Relaxed structures: amorphous SiO2/HfO2 with an oxide layer of 75% Ce and 25% Y

Each slab has the added oxide between SiO2 below and HfO2 above. Learned potentials melted, quenched and relaxed it. DFT then relaxed only its middle, for up to 12 steps.

A slab (Ce6Hf24O111Si24Y2), relaxed in r2SCAN:
167
Lattice="10.5 0 0 0 10.5 0 0 0 29" pbc="T T F"
O 8.124 0.929 5.027
O 9.106 3.44 5.228
O 7.974 6.078 5.171
O 7.489 8.835 5.245
O 5.513 0.102 5.341
O 0.269 1.223 5.299
Si 9.298 1.867 5.666
Si 7.098 10.354 5.689
O 2.879 0.58 5.84
O 4.642 2.486 5.932
Si 7.268 7.373 5.925
Si 8.251 4.642 5.95
O 5.643 7.14 5.965
O 6.774 4.021 6.15
O 1.047 9.253 6.104
Si 1.318 0.357 6.22
Si 4.408 0.924 6.224
O 4.247 4.987 6.187
O 2.831 7.26 6.284
Si 5.257 3.793 6.619
Si 4.265 6.544 6.607
Si 1.547 7.996 7.01
O 7.22 0.104 7.301
O 9.171 1.807 7.286
O 9.016 5.047 7.339
O 0.276 7.023 7.293
O 8.074 7.434 7.358
O 4.71 0.629 7.814
O 1.049 0.831 7.757
Si 9.333 6.546 7.913
O 5.75 8.758 8.118
O 5.366 3.629 8.231
O 4.401 6.579 8.229
Si 10.263 1.562 8.438
O 2.059 8.61 8.418
Si 6.03 10.327 8.355
O 2.837 3.448 8.791
O 0.266 3.009 8.994
Si 5.174 7.627 9.139
Si 4.356 3.389 9.484
O 9.279 6.622 9.513
O 9.402 0.831 9.598
Si 1.494 3.829 9.632
O 1.418 5.45 9.674
O 6.667 0.162 9.79
O 6.316 6.808 9.903
Si 2.559 8.717 9.949
O 4.081 8.182 10.177
O 4.199 2.039 10.401
O 2.729 10.268 10.365
Si 8.064 0.579 10.525
O 5.068 4.436 10.568
O 1.52 7.847 10.838
Si 6.178 5.606 10.989
O 7.745 5.103 11.123
Si 1.373 6.239 11.128
Si 8.937 6.256 11.057
O 1.521 3.43 11.198
Si 3.48 0.843 11.312
O 7.726 1.888 11.444
O 8.655 10.071 11.626
O 10.383 5.87 11.719
O 8.384 7.437 11.992
O 2.546 5.813 12.12
O 4.692 0.461 12.307
O 2.217 1.313 12.255
O 5.588 6.198 12.356
Si 2.054 2.884 12.631
Ce 9.459 1.489 12.975
O 3.486 3.397 13.119
Ce 5.909 2.041 13.199
Hf 4.08 5.36 13.334
O 0.782 3.154 13.631
Ce 8.59 8.791 13.582
O 10.358 10.164 13.602
O 7.668 0.274 13.884
O 7.933 2.786 13.935
O 5.713 4.159 14.141
O 3.535 6.538 14.74
O 7.995 7.121 15.051
O 5.523 1.295 15.211
Ce 7.566 4.684 15.151
O 2.31 1.326 15.282
Si 0.442 3.276 15.309
O 10.096 1.81 15.394
O 9.683 4.339 15.516
Y 0.813 10.351 15.651
O 6.003 8.821 15.839
Ce 7.768 0.916 16.032
O 2.851 9.335 16.018
O 9.153 9.608 15.999
O 1.695 3.778 16.132
Hf 4.191 7.804 16.062
Hf 3.843 0.923 16.296
O 5.906 6.333 16.293
Si 6.987 7.572 16.283
O 7.371 3.037 16.682
O 3.888 2.467 17.577
O 7.75 7.827 17.676
O 3.655 7.628 17.904
O 7.757 0.121 17.961
O 0.598 10.425 17.965
O 0.476 2.577 18.106
Y 5.651 3.997 18.072
O 3.817 5.079 18.106
O 0.564 5.205 18.138
O 7.542 5.228 18.063
O 0.545 7.947 18.06
O 3.815 10.431 18.097
Hf 2.19 3.846 18.225
Ce 9.285 3.918 18.273
Hf 9.322 9.047 18.296
Hf 2.257 9.021 18.517
O 5.88 2.26 19.34
Hf 0.504 1.222 19.611
Hf 4.085 1.194 19.628
Hf 7.374 6.54 19.647
Hf 7.379 0.989 19.75
O 2.348 2.332 19.702
O 9.025 2.25 19.666
Hf 4.014 6.431 19.651
Hf 0.508 6.493 19.674
O 5.702 7.52 19.657
O 9.168 7.611 19.745
O 2.263 7.624 19.974
O 9.305 10.246 20.023
O 2.178 5.047 20.094
O 5.717 5.026 20.077
O 9.284 5.095 20.127
O 2.175 10.324 20.102
O 5.702 10.399 20.187
O 0.477 0.958 21.766
O 3.977 0.965 21.763
O 7.477 0.966 21.765
O 0.481 6.208 21.77
O 3.978 6.217 21.768
O 7.476 6.218 21.77
O 0.479 3.682 21.961
O 3.978 3.691 21.964
O 7.481 3.692 21.958
O 0.477 8.932 21.951
O 3.978 8.939 21.965
O 7.477 8.939 21.963
Hf 5.729 4.808 22.249
Hf 2.226 10.053 22.244
Hf 9.228 10.055 22.246
Hf 2.228 4.804 22.253
Hf 9.231 4.806 22.252
Hf 5.727 10.056 22.25
Hf 3.977 2.218 23.349
Hf 7.478 2.222 23.347
Hf 0.478 7.47 23.35
Hf 0.477 2.215 23.351
Hf 3.977 7.468 23.354
Hf 7.477 7.471 23.355
O 2.226 0.923 23.717
O 5.725 0.928 23.72
O 9.226 0.925 23.718
O 2.23 6.175 23.724
O 5.726 6.177 23.723
O 9.228 6.177 23.723
O 2.226 3.364 23.781
O 5.73 3.368 23.773
O 9.228 3.367 23.778
O 2.223 8.617 23.776
O 5.728 8.619 23.782
O 9.231 8.619 23.774

A slab (Ce6Hf24O111Si24Y2), relaxed in r2SCAN:
167
Lattice="10.5 0 0 0 10.5 0 0 0 29" pbc="T T F"
O 7.371 4.934 5.094
O 4.651 5.591 5.066
O 1.428 1.684 5.341
O 9.384 2.866 5.336
O 2.756 3.813 5.302
O 6.246 7.569 5.281
O 9.777 0.232 5.606
Si 6.162 5.963 5.583
O 4.251 1.66 5.768
Si 10.389 1.69 5.91
O 6.855 2.518 5.946
Si 8.045 3.649 5.922
Si 3.29 5.213 5.885
O 2.093 6.323 5.897
O 6.211 10.37 5.907
Si 2.782 2.344 5.99
O 8.3 8.687 6.054
O 0.492 8.458 6.244
Si 6.706 8.83 6.227
Si 5.757 1.38 6.381
Si 9.676 9.382 6.489
Si 1.117 7.121 6.936
O 6.214 5.723 7.189
O 8.59 4.231 7.362
O 3.717 4.89 7.415
O 10.267 6.33 7.421
O 10.495 1.789 7.541
O 2.528 2.356 7.609
O 6.161 8.542 7.724
O 5.701 1.542 7.994
O 9.468 9.701 8.06
O 0.676 4.146 8.226
Si 9.78 4.975 8.188
Si 5.046 5.304 8.22
O 2.06 7.514 8.207
Si 1.121 2.605 8.383
O 5.281 3.959 9.144
O 4.983 6.646 9.17
Si 6.085 7.874 9.187
Si 5.737 2.419 9.287
O 3.35 9.575 9.541
O 9.079 4.962 9.636
Si 2.093 8.482 9.588
Si 9.815 9.97 9.6
O 0.865 9.562 9.69
O 7.437 7.251 9.815
O 9.302 0.949 10.023
O 1.333 2.256 9.953
O 7.127 2.533 10.082
O 5.814 9.217 10.074
O 4.8 1.387 10.202
Si 4.57 10.199 10.381
O 8.988 9.138 10.697
O 2.145 7.601 10.913
Si 8.334 1.836 10.969
Si 8.37 7.707 11.079
Si 9.44 4.91 11.232
O 9.662 6.736 11.264
O 9.336 3.024 11.44
O 0.583 4.756 11.375
O 4.556 10.231 11.988
O 7.456 1.133 12.149
Ce 1.096 2.707 12.077
Ce 5.34 2.294 12.432
O 7.508 7.896 12.441
O 8.419 5.039 12.492
O 3.209 2.074 12.583
Y 1.091 6.76 12.569
O 0.903 0.508 13.087
O 5.106 4.166 13.434
Ce 3.108 10.373 13.633
O 1.297 4.625 13.701
O 9.984 7.836 13.848
O 1.939 8.665 13.836
Ce 6.869 9.599 13.796
O 5.46 1.044 14.097
Y 8.338 6.317 14.206
Hf 0.123 9.647 14.362
O 4.738 9.002 14.458
O 8.814 0.041 14.779
O 10.37 2.695 14.885
Si 5.168 4.693 14.947
Si 0.529 4.191 15.044
O 7.065 7.991 15.068
O 6.67 5.192 15.317
O 4.123 5.853 15.443
O 9.861 5.215 15.564
O 3.282 1.111 15.671
O 7.145 2.376 15.856
O 0.977 10.414 16.044
Hf 5.323 1.462 16.136
Hf 8.961 1.725 16.063
O 4.715 3.538 16.062
O 1.568 4.263 16.321
Ce 5.106 7.895 16.257
O 6.183 10.121 16.519
Si 2.231 0.594 16.836
Hf 3.406 4.87 17.303
O 9.158 3.249 17.427
Ce 7.132 4.472 17.534
O 6.23 6.821 17.643
O 3.229 10.002 17.567
Hf 0.098 4.926 17.794
O 0.751 6.806 17.814
O 8.558 0.814 17.89
O 1.82 1.732 17.885
O 3.612 6.779 17.88
O 5.444 1.515 18.12
O 8.736 5.787 18.106
O 5.088 4.542 18.506
Hf 6.929 10.225 18.484
O 1.972 4.682 18.729
O 8.076 8.744 19.014
O 5.102 8.961 19.025
Si 3.6 9.729 19.149
Hf 8.965 2.104 19.549
O 7.251 3.367 19.452
O 10.399 3.564 19.54
Hf 1.872 6.839 19.482
Hf 5.203 6.838 19.475
O 2.519 8.684 19.646
Hf 1.658 2.539 19.742
Hf 8.719 7.044 19.664
Hf 5.318 2.581 19.8
O 3.671 0.548 20.071
O 7.047 0.85 20.137
O 0.093 1.053 20.142
O 3.508 3.15 20.064
O 6.997 6.144 20.15
O 0.022 6.244 20.185
O 3.599 6.048 20.262
O 1.799 1.993 21.801
O 5.293 1.991 21.795
O 8.802 1.994 21.794
O 1.799 7.241 21.798
O 5.297 7.242 21.798
O 8.8 7.245 21.795
O 1.797 4.719 21.991
O 5.294 4.72 21.987
O 8.796 4.722 21.988
O 1.8 9.968 21.989
O 5.295 9.97 21.994
O 8.799 9.974 21.989
Hf 0.05 0.59 22.282
Hf 3.547 0.589 22.287
Hf 7.047 0.588 22.28
Hf 0.046 5.839 22.281
Hf 3.546 5.84 22.283
Hf 7.046 5.839 22.281
Hf 1.797 3.255 23.383
Hf 5.295 3.254 23.377
Hf 8.797 3.253 23.376
Hf 1.797 8.504 23.381
Hf 5.297 8.503 23.382
Hf 8.798 8.506 23.378
O 7.048 1.964 23.746
O 0.048 7.216 23.749
O 7.048 7.215 23.75
O 0.047 1.964 23.753
O 3.548 1.965 23.756
O 0.044 4.405 23.807
O 3.547 4.407 23.809
O 7.044 4.404 23.802
O 3.547 7.214 23.753
O 0.048 9.657 23.807
O 3.546 9.655 23.813
O 7.047 9.655 23.806

A slab (Ce6Hf24O111Si24Y2), relaxed in r2SCAN:
167
Lattice="10.5 0 0 0 10.5 0 0 0 29" pbc="T T F"
O 0.847 8.879 5.002
O 0.932 1.259 5.218
O 0.265 6.257 5.329
O 2.784 7.264 5.344
Si 1.23 7.497 5.772
O 1.045 3.868 5.923
Si 0.783 10.255 5.853
O 8.918 4.305 5.991
O 5.348 8.243 5.954
O 4.71 5.647 6.082
Si 10.377 4.962 6.236
Si 4.135 7.156 6.201
Si 1.398 2.364 6.347
O 9.794 10.191 6.449
O 8.168 1.87 6.573
O 2.973 2.084 6.648
O 4.761 0.127 6.739
O 6.418 3.913 6.769
Si 7.937 3.423 6.946
O 2.071 10.156 6.871
Si 5.804 9.42 7.022
O 7.31 9.97 6.954
Si 8.584 0.428 7.196
Si 3.33 0.616 7.278
Si 5.347 4.935 7.398
O 1.03 7.616 7.402
O 0.608 2.029 7.728
O 10.328 5.417 7.798
O 3.703 7.353 7.76
O 4.253 4.157 8.307
O 5.888 6.121 8.42
O 8.192 3.64 8.52
O 5.713 8.797 8.526
Si 0.256 6.779 8.567
O 9.165 0.664 8.718
Si 4.938 7.411 8.817
O 3.46 0.611 8.885
O 9.331 7.485 8.904
Si 0.103 1.351 9.146
O 6.032 1.922 9.336
O 0.928 0.047 9.723
Si 7.084 3.148 9.695
O 1.302 6.616 9.761
Si 4.167 4.022 9.927
Si 4.597 1.189 9.953
O 5.86 4.389 10.221
Si 8.644 7.614 10.35
O 0.245 2.413 10.359
O 3.809 2.546 10.432
O 4.723 7.02 10.391
O 7.308 6.708 10.501
O 8.384 9.187 10.603
O 3.186 4.83 10.864
O 7.888 2.99 11.046
Si 5.964 6.029 11.002
O 4.79 0.308 11.251
Si 1.231 10.285 11.29
O 9.697 6.979 11.369
O 2.012 8.927 11.621
Ce 2.306 6.774 11.668
O 2.137 0.934 12.034
Ce 1.448 3.066 12.121
Si 8.717 9.84 12.058
O 10.333 10.158 12.169
O 7.955 0.725 12.291
O 0.564 5.055 12.399
Si 7.474 2.239 12.463
O 5.705 5.663 12.482
O 5.896 2.369 12.709
Si 9.988 6.25 12.787
Hf 4.259 1.091 13.138
O 8.161 8.763 13.082
O 8.63 5.922 13.543
O 3.199 7.226 13.5
O 0.524 7.301 13.467
O 8.208 3.041 13.65
O 3.235 2.684 13.778
O 0.446 2.619 13.918
O 3.486 10.038 14.122
Y 6.766 4.814 14.191
Ce 1.637 9.03 14.235
Hf 8.049 7.96 14.866
O 6.396 6.855 14.978
O 5.187 1.474 15.139
O 9.877 9.113 15.151
O 4.669 4.747 15.354
Y 4.322 6.912 15.394
Ce 9.661 2.977 15.455
Hf 3.966 2.968 15.746
O 6.987 9.408 15.849
O 8.933 0.933 15.913
O 9.097 6.664 15.916
O 2.314 7.909 15.982
O 7.711 3.9 16.096
O 1.003 0.217 16.187
Si 9.943 10.192 16.335
Ce 6.732 0.766 16.651
O 2.309 2.815 16.81
O 0.135 4.633 16.826
Si 9.804 6.026 17.153
O 5.188 3.049 17.645
O 4.191 7.338 17.78
O 9.584 9.623 17.79
O 3.979 0.722 17.855
Hf 1.936 0.811 17.893
O 0.325 6.995 17.874
Hf 2.14 7.654 17.899
Hf 6.978 4.043 17.99
O 0.069 2.134 18.073
O 7.781 2.148 18.178
O 8.637 5.571 18.181
Hf 1.238 3.829 18.446
O 2.479 5.499 18.645
O 6.987 10.133 18.569
O 2.111 9.456 18.651
O 6.146 5.723 18.757
Ce 5.187 9.188 19.152
O 2.343 2.292 19.337
Hf 4.301 2.182 19.434
Hf 4.295 5.804 19.482
Hf 8.765 9.254 19.619
Hf 9.149 2.388 19.666
O 7.132 7.971 19.802
O 7.758 3.996 19.9
O 10.48 3.921 20.034
Hf 7.986 6.149 19.995
O 9.682 0.51 20.206
O 5.069 0.585 20.249
O 4.766 3.984 20.192
O 9.611 7.503 20.158
O 4.577 7.536 20.314
O 8.836 2.294 21.847
O 3.589 2.296 21.851
O 3.584 5.788 21.853
O 8.834 5.788 21.854
O 3.587 9.287 21.854
O 8.836 9.285 21.852
O 0.862 2.291 22.047
O 6.113 2.289 22.043
O 6.111 5.788 22.05
O 6.112 9.288 22.047
O 0.859 5.79 22.056
O 0.862 9.287 22.05
Hf 5 0.539 22.336
Hf 10.25 0.539 22.334
Hf 4.996 4.038 22.335
Hf 10.247 4.039 22.34
Hf 4.997 7.537 22.337
Hf 10.247 7.539 22.343
Hf 2.334 2.29 23.434
Hf 7.584 2.29 23.431
Hf 2.333 5.788 23.439
Hf 7.582 5.787 23.438
Hf 2.333 9.287 23.438
Hf 7.582 9.287 23.435
O 3.627 0.541 23.806
O 8.876 0.541 23.801
O 3.625 4.038 23.809
O 8.876 4.038 23.811
O 3.624 7.538 23.808
O 8.874 7.539 23.813
O 1.187 0.54 23.861
O 6.437 0.541 23.86
O 1.184 4.037 23.866
O 6.434 4.038 23.86
O 1.184 7.541 23.87
O 6.434 7.539 23.863
